Relaxed structures: amorphous SiO2/HfO2 with an oxide layer of 50% Be and 50% Yb

Each slab has the added oxide between SiO2 below and HfO2 above. Learned potentials melted, quenched and relaxed it. DFT then relaxed only its middle, for up to 12 steps.

A slab (Be4Hf24O106Si24Yb4), relaxed in r2SCAN:
162
Lattice="10.5 0 0 0 10.5 0 0 0 28" pbc="T T F"
O 7.487 4.775 5.054
O 4.785 4.361 5.163
O 6.222 2.207 5.326
O 2.153 3.563 5.523
O 9.976 4.324 5.488
O 9.567 6.902 5.519
Si 6.265 3.812 5.612
O 1.538 8.068 5.739
O 0.274 1.742 5.813
Si 8.825 5.439 5.817
O 9.984 9.557 5.908
O 6.051 10.086 5.886
O 8.296 1.01 5.98
Si 3.409 4.463 6.046
Si 0.625 3.317 6.058
O 2.889 5.972 6.068
O 4.306 8.141 6.143
Si 6.728 1.001 6.31
Si 10.488 8.053 6.257
Si 9.77 0.587 6.401
Si 2.859 7.511 6.508
Si 5.507 8.925 6.889
O 6.395 3.799 7.233
O 8.242 5.737 7.304
O 6.797 7.999 7.327
O 0.604 3.731 7.612
O 3.838 4.085 7.58
O 6.477 1.127 7.938
O 0.049 7.833 7.909
O 9.853 0.628 8.008
Si 7.15 6.618 8.121
O 2.609 7.785 8.092
Si 5.287 4.387 8.242
O 4.895 9.647 8.208
O 5.663 5.964 8.309
Si 1.319 8.394 8.786
O 1.522 10.014 8.754
Si 5.567 0.347 9.059
Si 0.364 0.537 9.248
Si 0.583 3.568 9.247
O 8.029 7.01 9.376
O 0.923 2.004 9.605
O 5.525 3.77 9.702
O 4.561 1.377 9.802
O 1.594 4.619 9.926
O 9.674 3.877 10.04
O 1.063 8.04 10.348
O 6.364 10.072 10.262
O 10.148 10.287 10.528
Si 4.806 2.721 10.728
O 3.313 6.248 10.989
Si 8.036 6.936 10.953
O 3.455 3.453 11.182
Si 2.554 4.801 11.245
Si 10.471 8.858 11.233
O 8.046 5.409 11.44
O 6.681 7.615 11.427
Si 9.039 4.117 11.516
O 9.238 7.868 11.474
Si 6.031 9.086 11.496
O 4.459 8.681 11.659
O 5.649 2.379 12.038
O 8.323 2.814 12.134
Si 3.837 7.235 12.166
Be 6.971 2.422 12.72
O 1.921 4.885 12.698
O 0.535 9.157 12.733
O 9.945 4.468 12.83
O 6.796 9.762 12.775
O 4.936 6.371 12.969
O 2.681 7.687 13.237
Be 0.692 5.168 13.539
Si 1.227 8.047 13.783
O 0.282 6.711 13.974
Si 7.283 9.122 14.189
O 7.062 2.529 14.28
O 8.708 8.295 14.309
O 3.314 2.232 14.406
Yb 8.987 3.433 14.449
Hf 5.74 6.269 14.704
O 10.44 1.75 14.839
O 6.12 8.203 14.764
Be 9.558 7.14 14.924
Yb 9.953 10.176 14.913
O 7.425 5.255 15.05
Yb 5.191 2.847 15.087
O 0.621 4.419 15.133
O 0.98 8.832 15.145
O 7.742 10.421 15.065
Hf 1.731 2.608 15.326
O 4.351 4.924 15.296
O 9.433 6.618 16.446
O 5.416 1.385 16.777
O 2.297 1.31 16.853
O 9.121 3.921 16.853
O 5.734 6.481 16.877
O 2.273 3.824 16.983
O 2.265 6.342 16.985
Yb 7.253 0.035 17.106
O 5.87 3.933 17.058
Hf 0.551 5.316 17.058
Hf 7.531 5.298 17.14
O 2.562 9.107 17.05
O 5.56 9.292 17.111
O 9.486 9.836 17.118
Hf 3.987 5.28 17.277
Hf 3.888 10.482 17.413
Be 0.065 0.001 18.079
O 0.236 1.503 18.412
O 7.565 1.68 18.391
O 7.663 6.861 18.424
Hf 9.316 8.075 18.418
Hf 2.179 2.526 18.526
Hf 5.679 2.606 18.517
Hf 2.277 7.866 18.471
Hf 5.772 7.912 18.501
Hf 9.194 2.844 18.566
O 0.392 6.837 18.555
O 4.051 6.781 18.703
O 3.926 1.476 18.854
O 3.998 4.001 18.916
O 0.484 4.075 18.85
O 7.522 9.29 18.941
O 7.565 4.178 18.975
O 0.529 9.362 19.003
O 4.02 9.296 19.075
O 2.26 2.914 20.61
O 5.762 2.91 20.608
O 9.257 2.913 20.607
O 2.264 8.164 20.614
O 5.758 8.162 20.607
O 9.259 8.161 20.61
O 2.26 0.191 20.806
O 5.758 0.19 20.806
O 9.259 0.188 20.804
O 2.26 5.442 20.804
O 5.76 5.439 20.802
O 9.26 5.441 20.804
Hf 0.509 4.329 21.092
Hf 4.01 4.327 21.09
Hf 7.509 4.327 21.091
Hf 0.509 9.578 21.095
Hf 4.009 9.576 21.096
Hf 7.507 9.577 21.092
Hf 2.26 1.664 22.194
Hf 5.759 1.664 22.195
Hf 9.258 1.665 22.192
Hf 2.261 6.913 22.196
Hf 5.76 6.914 22.192
Hf 9.26 6.914 22.195
O 0.509 0.519 22.619
O 4.008 0.517 22.621
O 7.51 0.519 22.617
O 0.506 2.961 22.565
O 4.011 2.959 22.566
O 7.509 2.961 22.568
O 0.511 5.768 22.618
O 4.011 5.766 22.617
O 7.51 5.768 22.616
O 0.509 8.21 22.57
O 4.013 8.209 22.572
O 7.507 8.21 22.567

A slab (Be4Hf24O106Si24Yb4), relaxed in r2SCAN:
162
Lattice="10.5 0 0 0 10.5 0 0 0 28" pbc="T T F"
O 8.751 1.072 5.026
O 0.899 1.515 5.143
O 9.747 3.645 5.234
O 7.981 8.925 5.304
O 6.188 0.344 5.504
O 9.071 6.394 5.51
O 3.649 1.097 5.558
Si 9.928 2.061 5.614
Si 7.746 10.481 5.744
O 7.373 4.471 5.883
Si 8.949 4.845 6.015
Si 2.13 1.106 6.142
Si 8.864 7.868 6.185
O 10.311 8.581 6.264
Si 5.07 1.144 6.356
O 5.533 2.681 6.523
O 1.906 10.106 6.718
Si 6.373 3.944 7.033
O 9.815 1.931 7.243
O 8.029 0.079 7.349
O 2.064 2.247 7.275
O 5.334 5.141 7.374
Si 0.784 9.171 7.401
O 9.45 4.824 7.572
O 8.181 7.773 7.67
O 4.922 0.519 7.856
O 1.421 7.861 8.087
Si 9.256 0.728 8.182
O 7.304 3.575 8.327
O 10.433 10.126 8.414
O 3.167 4.187 8.523
Si 4.35 5.271 8.643
Si 2.384 2.801 8.738
O 3.718 6.763 8.722
Si 8.515 4.538 8.883
Si 2.683 7.939 9.116
O 3.436 9.35 9.064
Si 4.177 0.276 9.28
Si 8.233 7.623 9.269
O 3.177 1.563 9.468
O 7.748 5.945 9.451
O 1.102 3.08 9.641
O 8.806 1.067 9.675
O 9.781 7.592 9.773
O 7.391 8.78 9.929
O 9.274 3.944 10.138
O 5.114 5.037 10.096
O 1.872 7.904 10.523
O 4.94 0.228 10.72
Be 6.66 5.675 10.725
Si 0.119 3.367 10.899
Si 0.312 8.21 10.856
Si 9.38 0.639 11.136
O 10.415 9.802 11.201
O 10.223 1.94 11.609
O 4.456 2.739 11.62
Si 4.99 4.208 11.638
O 6.747 6.96 11.565
Be 4.009 1.273 11.702
O 6.638 4.385 11.755
Yb 6.472 9.308 11.766
O 0.668 4.382 11.981
O 8.232 0.202 12.166
O 0.074 7.52 12.269
O 2.978 0.611 12.621
O 4.233 5.209 12.657
O 8.66 5.602 12.986
Si 7.515 6.796 13.001
Be 7.408 4.543 13.142
O 4.744 8.297 13.07
O 7.865 8.313 13.326
Yb 0.317 5.81 13.415
Yb 9.776 9.203 13.51
Si 2.384 0.158 14.033
O 6.497 6.022 13.969
O 6.093 10.386 13.953
O 7.187 3.467 14.21
O 1.367 9.364 14.215
Hf 4.429 6.359 14.258
Si 4.938 9.318 14.34
O 2.35 6.543 14.602
O 1.493 1.374 14.712
O 9.443 0.413 14.75
Yb 7.418 1.313 14.846
O 10.131 7.475 14.819
O 3.642 10.101 14.931
Si 0.037 1.436 15.419
O 5.248 8.142 15.433
O 9.71 2.839 15.475
Si 6.378 3.967 15.561
O 5.086 4.956 15.623
O 5.679 2.485 15.838
Hf 1.253 7.819 15.79
O 7.479 4.107 16.789
O 0.168 1.211 17.046
O 7.712 1.34 17.012
O 0.19 9.127 16.975
O 0.208 6.553 17.092
O 7.435 9.19 17.078
O 7.382 6.703 17.206
O 3.663 1.098 17.255
O 3.883 6.969 17.263
Hf 5.734 7.884 17.378
Hf 9.175 2.783 17.518
Hf 9.063 7.997 17.514
Hf 4.835 2.602 17.639
O 0.612 3.618 17.971
O 3.167 3.733 18.01
Be 1.905 2.84 18.27
Hf 7.384 0.123 18.578
O 5.543 4.271 18.642
Hf 7.254 5.307 18.648
O 5.416 9.463 18.554
Hf 0.374 10.461 18.647
Hf 0.226 5.427 18.73
Hf 3.843 5.582 18.658
O 2.052 9.391 18.776
Hf 3.663 10.442 18.794
O 8.925 4.251 18.88
O 9.091 9.434 18.944
O 5.618 1.464 19.114
O 9.067 1.471 19.144
O 1.951 1.532 19.169
O 2.021 6.252 19.208
O 5.621 6.731 19.166
O 9.086 6.753 19.156
O 0.301 0.278 20.805
O 3.802 0.273 20.802
O 7.306 0.271 20.803
O 0.309 5.528 20.81
O 3.801 5.521 20.807
O 7.302 5.522 20.805
O 0.304 2.806 20.996
O 3.804 2.799 20.999
O 7.306 2.798 20.998
O 3.804 8.048 21.001
O 7.305 8.048 20.999
O 0.305 8.054 20.998
Hf 2.052 1.687 21.285
Hf 5.553 1.685 21.286
Hf 9.056 1.686 21.288
Hf 2.054 6.935 21.293
Hf 5.554 6.935 21.29
Hf 9.056 6.937 21.289
Hf 0.305 4.272 22.39
Hf 3.803 4.27 22.39
Hf 7.305 4.27 22.388
Hf 0.305 9.524 22.389
Hf 3.805 9.521 22.387
Hf 7.306 9.521 22.388
O 2.053 0.316 22.757
O 5.554 0.314 22.759
O 9.052 0.314 22.763
O 2.052 3.122 22.814
O 5.554 3.122 22.813
O 9.056 3.122 22.816
O 2.054 5.565 22.769
O 5.552 5.563 22.763
O 9.051 5.564 22.76
O 2.054 8.375 22.817
O 5.555 8.373 22.813
O 9.056 8.373 22.816

A slab (Be4Hf24O106Si24Yb4), relaxed in r2SCAN:
162
Lattice="10.5 0 0 0 10.5 0 0 0 29" pbc="T T F"
O 8.5 3.417 5.253
O 6.526 1.433 5.771
Si 7.221 2.867 6.173
O 3.839 0.305 6.341
O 5.876 3.805 6.386
Si 9.366 3.855 6.643
Si 5.399 0.698 6.738
O 9.153 5.465 6.795
O 0.466 3.497 6.863
O 6.089 9.77 7.005
O 1.533 9.385 7.192
Si 2.679 0.043 7.489
O 8.234 2.994 7.525
O 3.312 3.668 7.486
O 7.688 7.738 7.583
O 1.906 1.447 7.721
Si 4.943 3.433 7.696
Si 1.785 3.06 7.788
O 5.182 1.82 7.928
Si 8.811 6.591 7.916
O 10.291 7.312 8.108
Si 6.584 8.789 8.173
Si 1.046 8.331 8.371
O 2.461 7.602 8.815
O 5.242 8.067 8.796
O 3.459 9.999 8.835
O 5.672 4.279 8.876
O 8.081 5.749 9.113
O 7.314 9.8 9.222
O 1.367 3.552 9.284
Si 3.756 8.474 9.367
O 0.505 9.265 9.585
Si 6.887 4.857 9.791
O 7.605 3.532 10.339
O 2.588 5.548 10.653
Si 1.633 4.217 10.766
O 9.042 8.194 10.818
Si 7.666 9.149 10.813
O 3.598 8.316 10.922
O 6.204 5.699 11.008
Si 0.114 8.648 11.046
Si 2.802 6.961 11.438
Be 9.475 0.599 11.544
O 9.537 2.079 11.507
O 0.338 4.798 11.542
O 6.442 8.238 11.482
O 1.266 7.606 11.601
O 2.314 3.108 11.722
Si 8.297 3.063 11.696
O 8.052 10.455 11.674
O 0.049 9.976 12.004
Si 5.765 6.834 12.082
O 4.499 2.004 12.446
O 4.118 6.583 12.384
O 2.092 0.573 12.56
O 7.165 2.263 12.576
O 8.576 4.369 12.62
Si 2.868 1.979 12.72
Si 10.053 4.939 12.975
Si 5.747 2.474 13.344
O 9.905 6.485 13.426
O 6.205 6.54 13.639
Si 0.929 10.299 13.597
O 8.306 8.739 13.78
Yb 8.213 0.425 14.059
O 10.353 0.898 14.136
O 5.717 3.899 14.132
O 0.197 3.974 14.098
O 0.374 8.803 14.196
O 2.802 2.331 14.329
Be 5.335 5.394 14.345
Si 9.565 7.825 14.289
O 6.117 1.455 14.556
O 2.922 7.674 14.813
Be 3.456 9.063 14.793
O 4.945 9.37 14.771
O 2.312 10.239 14.805
Yb 6.67 8.126 15.211
Be 5.552 0.182 15.344
Si 2.735 1.196 15.503
O 4.494 5.68 15.629
O 8.862 7.309 15.705
O 7.18 10.134 15.743
Hf 10.316 3.027 15.762
Si 3.046 6.482 15.828
O 8.721 1.805 15.927
Yb 6.962 3.085 16.02
O 8.686 4.399 16.027
O 1.74 5.562 16.001
O 4.187 0.945 16.206
O 1.419 1.571 16.409
O 6.514 6.913 17.013
Hf 8.388 6.034 17.219
O 3.263 6.919 17.46
O 6.346 1.8 17.592
O 0.207 3.841 17.588
Yb 8.188 0.292 17.69
O 6.648 4.45 17.721
O 10.181 9.579 17.812
O 3.358 4.415 17.918
O 10.22 6.537 17.905
O 3.141 9.599 17.875
Hf 1.478 5.514 18.021
Hf 4.999 5.694 17.961
O 6.378 9.684 18.021
Hf 1.383 0.232 18.188
Hf 4.774 0.528 18.303
O 2.974 1.519 18.553
O 8.425 2.009 18.997
O 8.219 7.167 19.043
O 0.488 1.507 19.282
Hf 6.754 3.1 19.343
O 4.989 7.141 19.346
Hf 10.106 8.174 19.284
Hf 3.18 8.255 19.343
Hf 10.051 3.167 19.425
O 1.537 7.06 19.424
Hf 6.674 8.37 19.438
Hf 3.364 3.181 19.477
O 5.076 1.957 19.727
O 1.466 4.26 19.814
O 5.034 4.489 19.802
O 8.415 9.56 19.829
O 8.401 4.378 19.875
O 1.436 9.529 19.852
O 4.792 9.663 19.916
O 3.175 3.205 21.504
O 6.672 3.209 21.507
O 10.178 3.212 21.503
O 3.177 8.456 21.495
O 6.677 8.46 21.5
O 10.176 8.462 21.503
O 3.178 0.483 21.698
O 6.679 0.488 21.692
O 10.178 0.488 21.69
O 3.176 5.731 21.691
O 6.678 5.735 21.694
O 10.175 5.739 21.701
Hf 1.423 4.62 21.986
Hf 4.926 4.616 21.985
Hf 8.427 4.622 21.988
Hf 1.427 9.87 21.982
Hf 4.928 9.87 21.982
Hf 8.428 9.871 21.982
Hf 3.177 1.954 23.088
Hf 6.678 1.953 23.088
Hf 10.178 1.955 23.084
Hf 3.178 7.204 23.079
Hf 6.678 7.207 23.083
Hf 10.178 7.209 23.088
O 1.426 0.805 23.511
O 4.93 0.807 23.509
O 8.428 0.806 23.51
O 1.423 3.247 23.46
O 4.923 3.249 23.464
O 8.429 3.247 23.458
O 1.429 6.058 23.512
O 4.927 6.058 23.506
O 8.425 6.059 23.517
O 1.429 8.499 23.454
O 4.926 8.499 23.453
O 8.427 8.501 23.456

A slab (Be4Hf24O106Si24Yb4), relaxed in r2SCAN:
162
Lattice="10.5 0 0 0 10.5 0 0 0 28" pbc="T T F"
O 1.021 2.878 5.147
O 8.848 3.365 5.127
O 9.662 0.844 5.278
O 3.728 3.622 5.313
O 1.872 5.429 5.334
O 8.934 8.699 5.274
O 8.555 5.945 5.357
O 5.6 1.878 5.615
O 6.349 4.383 5.609
Si 10.038 2.383 5.667
Si 2.183 3.877 5.742
Si 7.954 4.515 5.873
O 3.03 7.819 5.961
Si 8.817 10.15 6.009
Si 5.149 3.364 6.061
Si 9.135 7.288 6.076
O 4.617 9.996 6.13
O 7.244 10.468 6.126
Si 1.817 6.752 6.289
O 0.26 7.228 6.254
Si 5.798 0.552 6.506
Si 4.233 8.568 6.796
O 5.679 7.827 6.991
O 10.024 2.492 7.295
O 2.139 3.711 7.363
O 8.223 7.359 7.435
O 8.171 4.303 7.489
O 9.385 9.998 7.51
O 4.959 3.397 7.688
O 2.187 6.271 7.8
O 5.723 0.973 8.088
Si 9.48 3.697 8.237
Si 6.803 7.678 8.16
O 0.044 4.913 8.339
O 3.749 8.803 8.31
O 1.15 9.013 8.308
Si 1.66 4.864 8.396
Si 10.202 9.527 8.792
Si 5.464 2.395 8.913
O 6.78 9.238 8.856
Si 2.497 9.345 9.14
O 6.484 6.622 9.325
O 2.789 0.41 9.382
O 9.214 3.19 9.738
O 9.352 8.416 9.674
Si 6.571 0.134 9.805
O 6.781 1.876 9.795
O 10.477 0.163 9.898
O 2.17 4.553 9.872
O 4.266 2.399 9.988
Si 3.776 0.953 10.595
O 8.454 5.501 10.639
O 5.129 10.477 10.623
O 2.336 8.756 10.671
Si 7.113 6.353 10.809
Si 8.644 8.96 11.031
O 7.702 10.288 10.96
Si 9.103 4.073 11.107
Si 1.653 4.825 11.378
O 7.512 7.824 11.48
O 0.13 4.398 11.6
O 1.806 6.423 11.634
Yb 0.937 0.188 11.751
O 6.047 5.729 11.805
O 2.935 0.895 11.921
Si 2.581 7.782 11.959
O 9.701 9.199 12.232
O 8.241 3.473 12.295
O 4.151 7.539 12.266
O 2.663 4.023 12.354
Be 4.821 6.141 12.531
O 0.239 1.519 13.136
Yb 6.027 8.834 13.148
O 1.847 8.618 13.174
Be 9.26 9.284 13.717
O 4.431 5.264 13.786
Si 2.999 4.466 13.882
Yb 8.075 4.063 14.238
O 9.063 6.011 14.219
O 7.89 8.904 14.192
O 1.873 5.557 14.278
O 5.148 10.299 14.299
O 5.792 7.347 14.594
O 10.45 9.708 14.64
Si 1.394 8.977 14.725
Be 5.515 5.846 14.775
Hf 0.117 1.543 15.014
O 3.007 3.314 14.986
O 10.049 3.567 14.973
Hf 0.152 5.421 15.227
O 2.328 10.186 15.245
O 6.691 5.136 15.376
Yb 7.776 7.191 15.541
O 1.369 7.681 15.73
O 8.877 1.16 15.855
Hf 4.193 10.315 15.894
O 1.21 2.106 16.637
O 4.125 1.63 16.832
O 9.375 5.821 16.836
O 3.958 5.24 16.922
O 3.832 8.466 16.889
Hf 2.894 3.335 17.003
O 1.391 5.018 16.971
O 8.922 8.737 16.979
O 6.002 9.958 17.15
Hf 7.986 0.079 17.202
Hf 2.626 6.819 17.175
O 6.552 7.194 17.948
O 7.111 1.642 18.091
O 7.198 4.85 18.334
Be 7.818 6.249 18.277
O 0.984 10.3 18.261
Hf 10.421 5.227 18.436
Hf 5.149 8.571 18.449
Hf 10.328 8.746 18.434
Hf 5.281 1.532 18.514
Hf 5.368 5.234 18.474
O 1.156 7.098 18.474
Hf 0.541 1.798 18.555
O 1.94 3.104 18.818
O 4.491 3.4 18.775
O 9.708 3.369 18.839
O 4.004 6.887 18.95
O 9.024 10.374 18.965
O 9.097 6.803 19.051
O 4.266 10.343 19.054
O 5.248 1.635 20.629
O 10.495 1.632 20.609
O 5.246 5.134 20.628
O 10.496 5.127 20.613
O 5.249 8.629 20.627
O 10.496 8.633 20.611
O 2.72 1.631 20.816
O 7.967 1.629 20.813
O 2.722 5.128 20.819
O 7.967 5.13 20.806
O 2.723 8.633 20.818
O 7.968 8.628 20.803
Hf 3.838 3.379 21.114
Hf 9.085 3.38 21.091
Hf 3.839 6.881 21.111
Hf 9.086 6.879 21.091
Hf 3.837 10.382 21.11
Hf 9.084 10.379 21.09
Hf 1.244 1.629 22.199
Hf 6.503 1.627 22.21
Hf 1.248 5.126 22.201
Hf 6.503 5.129 22.207
Hf 1.247 8.63 22.198
Hf 6.505 8.627 22.206
O 2.395 3.377 22.635
O 5.209 3.383 22.587
O 7.651 3.38 22.624
O 10.453 3.379 22.566
O 2.394 6.879 22.628
O 5.207 6.881 22.587
O 7.652 6.879 22.622
O 10.454 6.88 22.565
O 2.393 10.38 22.631
O 5.207 10.382 22.582
O 7.651 10.373 22.624
O 10.451 10.385 22.564

A slab (Be4Hf24O106Si24Yb4), relaxed in r2SCAN:
162
Lattice="10.5 0 0 0 10.5 0 0 0 29" pbc="T T F"
O 0.058 4.29 5.411
O 0.013 8.662 5.403
O 9.067 2.102 5.52
O 8.322 10.027 5.482
O 1.52 6.485 5.654
O 8.272 7.332 5.677
O 2.578 8.879 5.743
O 6.614 1.457 5.801
O 2.605 4.09 5.776
O 8.034 4.657 5.873
Si 9.26 3.594 6.08
Si 1.286 8.006 6.131
Si 9.034 8.709 6.053
Si 8.101 0.973 6.156
Si 1.323 4.971 6.151
O 4.821 10.1 6.166
O 4.25 2.17 6.26
O 4.728 7.453 6.297
O 4.949 4.838 6.599
Si 3.943 8.838 6.593
Si 5.319 1.043 6.656
Si 3.852 3.66 6.689
Si 8.076 6.075 6.68
Si 5.199 6.271 7.303
O 6.773 6.34 7.564
O 9.481 3.463 7.697
O 1.049 8.034 7.744
O 9.126 8.83 7.677
O 8.233 0.871 7.779
O 1.112 4.947 7.779
O 9.29 6.03 7.762
O 5.707 0.946 8.246
O 3.523 3.583 8.249
O 3.565 8.89 8.172
Si 10.117 4.784 8.401
Si 10.39 8.672 8.68
O 4.507 6.543 8.751
O 0.361 10.2 8.922
Si 7.152 0.854 8.998
O 1.491 1.993 9.025
Si 2.396 3.305 9.373
Si 4.146 7.997 9.371
O 5.45 8.791 9.891
O 7.687 10.046 9.893
Si 0.92 0.77 9.969
O 10.031 4.655 9.953
O 7.198 1.984 10.142
O 10.349 7.996 10.148
O 3.076 8.072 10.557
O 2.32 3.949 10.747
Si 6.792 8.919 10.737
O 2.195 0.139 10.787
O 6.968 4.803 10.918
O 7.455 7.485 10.925
O 10.191 1.134 10.972
Be 7.224 3.331 10.997
Si 2.788 9.337 11.551
Si 0.191 7.901 11.729
Hf 8.415 0.959 11.807
Si 6.999 6.148 11.84
Yb 9.611 4.477 11.965
O 0.503 6.344 12.044
O 6.66 9.902 12.064
O 8.208 2.848 12.155
O 1.532 8.675 12.385
O 4.071 9.652 12.434
O 5.603 6.609 12.503
O 9.533 8.69 12.543
O 8.268 5.893 12.84
Si 5.42 10.205 13.218
O 5.356 1.27 13.416
O 2.677 5.633 13.464
O 8.906 0.421 13.604
Si 1.115 5.843 13.567
O 0.083 4.643 13.87
Si 9.532 9.492 14.014
Hf 4.355 6.451 14.074
Be 1.574 8.419 14.279
O 0.618 7.09 14.481
O 5.81 9.287 14.488
O 5.085 4.714 14.721
O 3.046 8.128 14.683
O 0.511 9.564 14.698
Yb 8.955 6.142 15.019
Yb 4.801 2.522 15.132
O 8.66 8.632 15.088
O 6.955 6.769 15.271
Be 6.984 8.341 15.435
O 2.857 2.488 15.791
O 8.117 4.476 16.031
O 4.493 6.853 16.063
Be 5.447 9.964 16.06
O 5.861 0.949 16.241
Hf 6.091 5.306 16.427
Si 3.491 8.145 16.424
O 3.854 9.771 16.496
Yb 10.423 8.551 16.674
O 6.4 8.864 16.803
O 5.721 3.404 16.943
O 1.937 7.716 16.928
O 9.721 6.642 17.063
Hf 9.357 3.522 17.327
O 0.742 4.465 17.518
O 3.275 4.744 17.499
Hf 2.268 2.86 17.571
O 0.368 2.019 17.696
Hf 6.142 1.708 18.047
O 8.273 1.862 17.958
O 9.649 9.677 18.131
O 3.969 1.56 18.228
Hf 1.813 6.078 18.156
O 3.995 8.153 18.199
O 5.678 5.989 18.305
Hf 6.032 8.21 18.615
Hf 3.611 10.149 18.727
O 8.707 4.438 18.817
O 7.771 7.519 18.852
Hf 9.859 0.828 18.971
Hf 9.222 6.329 19.14
O 5.856 10.285 19.1
Hf 4.383 4.661 19.195
O 1.726 10.409 19.255
O 5.983 3.264 19.485
O 0.597 6.89 19.525
O 2.674 3.375 19.604
O 2.945 6.008 19.846
O 8.48 0.942 20.538
O 0.473 1.501 20.734
O 3.665 9.463 20.722
O 0.308 4.724 20.963
O 8.534 5.806 20.97
O 8.707 8.637 21.025
O 5.118 5.02 21.086
O 6.022 8.394 21.167
Hf 1.625 3.189 21.331
Hf 6.609 3.502 21.352
Hf 7.051 10.24 21.434
Hf 1.911 10.344 21.367
O 5.915 1.58 21.507
Hf 1.517 6.45 21.589
O 1.059 8.419 21.703
O 2.938 1.739 21.858
Hf 7.189 6.923 22.114
Hf 9.609 1.425 22.277
O 2.553 4.646 22.337
O 8.242 2.92 22.399
Hf 9.398 4.733 22.494
Hf 4.397 8.56 22.57
Hf 9.782 8.703 22.736
O 7.119 4.996 22.801
O 3.1 6.973 22.796
Hf 4.524 1.33 22.94
O 0.205 3.113 22.92
Hf 4.407 5.233 22.901
O 8.431 10.381 22.943
O 0.43 10.475 22.887
O 10.481 6.393 22.98
O 3.202 10.122 23.1
O 5.715 10.141 23.06
O 5.486 6.946 23.334
O 4.855 3.28 23.415
O 8.248 7.681 23.507

A slab (Be4Hf24O106Si24Yb4), relaxed in r2SCAN:
162
Lattice="10.5 0 0 0 10.5 0 0 0 28" pbc="T T F"
O 4.976 3.59 5.189
O 7.311 4.863 5.24
O 5.118 6.359 5.249
O 6.064 8.851 5.301
O 5.819 0.955 5.39
O 8.28 0.032 5.522
O 8.697 2.614 5.495
O 0.345 1.408 5.568
O 3.318 1.573 5.667
Si 5.746 4.946 5.705
Si 4.845 2.131 5.941
O 3.46 8.271 5.904
Si 6.719 10.214 5.926
O 9.864 5.05 5.998
Si 5.002 7.804 5.979
Si 9.296 1.217 6.071
Si 8.514 4.124 6.053
Si 1.825 1.175 6.245
O 1.703 10.051 6.251
O 1.164 7.209 6.456
Si 2.095 8.552 6.731
Si 0.31 5.913 7.03
O 5.679 4.941 7.338
O 1.847 2.175 7.533
O 5.481 2.404 7.451
O 7.958 3.794 7.549
O 5.318 7.782 7.579
O 6.62 9.999 7.563
O 9.252 0.925 7.701
O 1.253 4.799 7.763
Si 6.4 3.652 8.022
O 9.771 6.56 8.056
O 2.117 8.838 8.329
Si 1.799 3.466 8.512
Si 5.643 9.071 8.512
O 8.858 8.914 8.73
O 3.354 3.734 8.843
O 4.357 10.012 8.83
Si 8.599 10.47 8.834
Si 9.227 7.302 9.383
Si 3.014 9.424 9.532
O 6.023 3.763 9.563
O 0.865 3.28 9.765
Si 4.44 3.922 10.027
O 7.992 6.478 9.976
O 6.218 8.683 9.998
O 3.45 8.006 10.105
O 8.154 0.614 10.172
O 10.468 7.278 10.428
O 4.223 5.499 10.474
O 2.484 10.479 10.635
Si 3.751 6.859 11.137
O 4.245 2.906 11.201
Be 0.809 6.407 11.236
Si 0.582 3.242 11.349
Be 7.396 6.087 11.336
O 9.545 2.934 11.478
Si 6.172 8.378 11.628
O 0.889 4.827 11.941
O 2.282 6.704 11.892
O 1.749 2.282 11.955
Si 2.348 0.762 12.101
O 4.859 7.508 12.094
Yb 8.294 1.463 12.188
O 6.643 4.997 12.178
O 7.371 7.489 12.237
O 6.138 9.758 12.473
O 1.112 0.052 12.864
O 3.798 0.644 12.918
O 6.265 1.748 12.901
Yb 5.156 3.615 12.955
Si 2.045 5.479 13.05
O 3.357 4.685 13.313
Si 5.389 0.447 13.364
O 9.021 10.282 13.428
O 9.925 2.038 13.864
Si 10.44 0.477 13.957
Yb 6.88 5.824 14.132
O 1.365 6.181 14.292
Be 10.079 3.374 14.622
O 8.99 4.51 14.629
Yb 7.604 8.953 14.6
O 8.756 7.093 14.75
O 5.831 0.068 14.869
O 5.911 4.099 14.938
O 6.073 7.507 15.057
O 0.881 3.861 15.338
O 0.496 0.103 15.366
Be 1.567 5.23 15.451
Si 8.996 5.775 15.63
O 7.586 5.619 16.517
O 7.404 9.203 16.698
O 7.27 2.054 16.828
O 4.767 2.078 16.907
O 2.046 5.608 16.876
O 10.037 5.782 16.87
Hf 6.025 3.725 16.957
O 4.969 5.62 17.045
O 2.065 9.005 17.027
Hf 6.035 0.383 17.122
O 2.031 1.963 17.051
O 10.02 2.083 17.101
Hf 6.005 7.419 17.106
O 10.074 8.93 17.148
O 4.865 9.096 17.068
Hf 0.846 0.245 17.315
Hf 0.904 3.573 17.367
Hf 0.941 7.397 17.475
Hf 8.576 2.083 18.445
Hf 3.481 2.036 18.497
O 7.525 3.925 18.487
Hf 3.549 5.541 18.493
O 7.551 7.319 18.508
Hf 3.472 9.078 18.521
Hf 8.64 9.12 18.475
O 7.499 0.319 18.616
Hf 8.658 5.586 18.564
O 2.369 3.831 18.726
O 2.341 0.277 18.795
O 2.351 7.266 18.839
O 10.025 0.302 18.942
O 4.863 0.377 18.894
O 4.857 3.8 18.877
O 10.058 3.946 18.919
O 4.843 7.325 18.937
O 10.098 7.215 19.005
O 3.683 2.079 20.6
O 8.934 2.075 20.599
O 3.686 5.572 20.595
O 8.933 5.577 20.595
O 3.683 9.088 20.592
O 8.932 9.087 20.591
O 0.959 2.077 20.798
O 6.209 2.074 20.789
O 0.956 5.574 20.792
O 6.207 5.57 20.796
O 0.956 9.078 20.788
O 6.206 9.073 20.792
Hf 5.09 0.324 21.081
Hf 10.34 0.327 21.083
Hf 5.091 3.82 21.086
Hf 10.342 3.824 21.087
Hf 5.096 7.322 21.082
Hf 10.344 7.327 21.079
Hf 2.427 2.075 22.186
Hf 7.674 2.071 22.181
Hf 2.429 5.574 22.177
Hf 7.679 5.571 22.18
Hf 2.428 9.079 22.176
Hf 7.679 9.076 22.177
O 3.72 7.328 22.548
O 8.971 7.328 22.548
O 1.275 0.324 22.61
O 3.717 0.327 22.554
O 6.523 0.324 22.607
O 8.966 0.323 22.556
O 1.278 3.828 22.612
O 3.719 3.826 22.558
O 6.526 3.819 22.611
O 8.966 3.826 22.555
O 1.281 7.327 22.601
O 6.532 7.322 22.607
